Relaxed crystal structures

MgHfAl4 (F-43m), relaxed in r2SCAN:
{"group": "F-43m", "cell": {"a": 7.498}, "sites": [["Hf", "4a", 0, 0, 0], ["Mg", "4c", 0.25, 0.25, 0.25], ["Al", "16e", 0.6252, 0.6252, 0.6252]]}

HfZnAl (Imma), relaxed in PBEsol:
{"group": "Imma", "cell": {"a": 5.133, "b": 5.223, "c": 7.285}, "sites": [["Hf", "4e", 0, 0.25, 0.6264], ["Zn", "4c", 0.25, 0.25, 0.25], ["Al", "4a", 0, 0, 0]]}
